Relaxed surfaces of SiC (P63mc)

Miller indices refer to the conventional cell with roughly a = 3.1 Å, c = 15.1 Å. A slab's termination, or an adsorbate's site, needn't be the most stable one. Unless it was free, the lattice is the bulk crystal's, which may come from another functional.

A (10-10) slab (48 C and 48 Si atoms), relaxed in r2SCAN+rVV10:
96
Lattice="6.1515 0 0 0 15.0922 0 0 0 23.4868" pbc="T T F"
C 0.033 6.838 6.83
C 3.052 6.835 6.837
Si 3.452 5.146 7.023
Si 5.784 5.148 7.006
C 3.868 11.823 6.994
C 5.374 11.819 6.995
Si 3.179 10.17 7.08
Si 6.061 10.167 7.075
Si 4.62 7.434 7.585
Si 1.542 7.49 7.604
C 1.544 9.467 7.601
C 4.62 9.251 7.686
C 1.548 1.835 7.838
C 4.62 1.853 7.836
Si 1.548 0.117 7.981
Si 4.621 0.135 7.962
Si 0.013 2.48 8.57
Si 3.08 2.481 8.578
C 0.033 4.347 8.615
C 3.064 4.348 8.641
Si 3.169 12.543 8.564
Si 6.076 12.543 8.562
C 0.001 14.418 8.575
C 3.091 14.418 8.582
C 1.546 11.948 9.376
Si 1.536 5.039 9.477
Si 4.635 5.018 9.532
C 1.543 6.929 9.458
C 4.624 6.893 9.476
Si 1.545 10.069 9.455
Si 4.622 10.07 9.495
C 4.624 11.958 9.596
Si 0.006 7.534 10.347
Si 3.085 7.54 10.337
C 0.016 9.431 10.349
C 3.076 9.431 10.34
Si 0.005 0.021 10.418
Si 3.086 0.023 10.425
C 0.007 1.894 10.411
C 3.084 1.898 10.423
Si 1.551 12.573 11.216
Si 1.54 2.518 11.282
Si 4.627 2.504 11.292
C 1.528 4.411 11.262
C 4.64 4.39 11.29
Si 4.616 12.578 11.313
C 1.543 14.454 11.264
C 4.624 14.462 11.286
Si 3.078 5.032 12.112
C 3.082 6.916 12.136
Si 0.014 10.058 12.14
Si 3.078 10.055 12.132
C 3.065 11.939 12.146
C 0.026 11.953 12.149
Si 0.015 5.028 12.206
C 0.009 6.908 12.156
Si 1.548 7.567 13.003
Si 4.62 7.568 12.998
C 1.547 9.44 13.012
C 4.621 9.443 13
C 1.539 1.886 13.073
C 4.628 1.884 13.083
Si 1.541 15.081 13.072
Si 4.625 15.086 13.084
C 3.082 4.411 13.829
Si 3.082 2.522 13.932
Si 0.021 12.592 13.918
Si 3.073 12.557 13.923
C 3.08 14.425 13.921
Si 0.009 2.523 13.965
C 0.009 4.402 14.045
C 0.01 14.49 13.981
C 1.551 6.871 14.846
C 4.617 6.87 14.842
Si 4.62 10.026 14.845
C 1.57 11.892 14.812
C 4.601 11.894 14.785
Si 1.628 4.996 14.862
Si 4.538 4.996 14.858
Si 1.548 10.025 14.854
Si 0.007 7.665 15.447
Si 3.085 7.676 15.455
C 0.006 9.384 15.58
C 3.086 9.392 15.589
C 3.082 1.679 15.74
C 0.007 1.948 15.823
Si 3.079 14.932 15.76
Si 0.007 15.09 15.89
Si 1.652 2.619 16.346
Si 4.513 2.617 16.347
C 2.333 4.274 16.429
C 3.834 4.271 16.426
Si 1.157 12.679 16.429
Si 5.003 12.677 16.412
C 1.549 14.376 16.568
C 4.611 14.373 16.56
